Relaxed structures from a DFT study of the recoil ejection of F from the surface of Si(100)-(2×1), with one Cl on each dimer atom, then modified (Cl replaced by F: 3.4 per nm²)

They can include metastable forms, forms that only their symmetry keeps from distorting, and reference structures, such as a clean host or a free molecule. Many lattices were held, and may come from another functional. Learned potentials proposed many of the starting structures, and made any amorphous part.

A slab (4 Cl, 4 F, 16 H and 56 Si atoms), relaxed in r2SCAN with the first 32 atoms held:
80
Lattice="10.8715 0 0 0 10.8715 0 0 0 24.9" pbc="T T F"
H 0.805 0.805 2.004
H 6.24 0.804 2
H 1.913 1.913 2.004
H 7.35 1.914 2
H 3.523 3.523 2.004
H 8.958 3.522 2
H 4.63 4.63 2.004
H 10.068 4.632 2
H 0.804 6.24 2
H 6.241 6.241 2.004
H 1.914 7.35 2
H 7.348 7.348 2.004
H 3.522 8.958 2
H 8.959 8.959 2.004
H 4.632 10.068 2
H 10.066 10.066 2.004
Si 0 0 2.927
Si 5.436 0 2.927
Si 2.718 2.718 2.927
Si 8.154 2.718 2.927
Si 0 5.436 2.927
Si 5.436 5.436 2.927
Si 2.718 8.154 2.927
Si 8.154 8.154 2.927
Si 4.077 1.359 4.286
Si 9.513 1.359 4.286
Si 1.359 4.077 4.286
Si 6.795 4.077 4.286
Si 4.077 6.795 4.286
Si 9.513 6.795 4.286
Si 1.359 9.513 4.286
Si 6.795 9.513 4.286
Si 8.134 0.02 5.643
Si 5.458 2.696 5.642
Si 10.85 2.74 5.642
Si 8.173 5.417 5.643
Si 2.698 5.455 5.643
Si 0.022 8.132 5.642
Si 5.414 8.176 5.642
Si 2.738 10.853 5.643
Si 1.357 1.362 6.925
Si 4.079 4.075 6.925
Si 6.793 6.797 6.925
Si 9.515 9.511 6.925
Si 6.796 1.358 7.072
Si 9.512 4.078 7.073
Si 1.36 6.794 7.072
Si 4.076 9.514 7.073
Si 0 0.001 8.249
Si 2.718 2.719 8.247
Si 5.436 5.437 8.249
Si 8.154 8.155 8.248
Si 5.436 0.001 8.467
Si 8.154 2.719 8.467
Si 0 5.437 8.467
Si 2.718 8.154 8.467
Si 9.574 1.298 9.725
Si 4.015 1.422 9.724
Si 1.422 4.017 9.724
Si 6.733 4.14 9.724
Si 4.138 6.734 9.725
Si 9.45 6.857 9.724
Si 6.857 9.453 9.724
Si 1.298 9.576 9.724
Si 2.209 0.51 10.93
Si 0.499 2.221 10.933
Si 4.937 3.217 10.933
Si 3.227 4.928 10.931
Si 7.645 5.946 10.929
Si 5.935 7.657 10.933
Si 10.373 8.653 10.933
Si 8.663 10.364 10.931
F 2.597 0.123 12.444
F 2.839 5.316 12.446
F 8.033 5.559 12.444
F 8.275 10.751 12.445
Cl 5.446 2.707 12.862
Cl 10.862 2.73 12.862
Cl 0.01 8.143 12.862
Cl 5.427 8.166 12.862
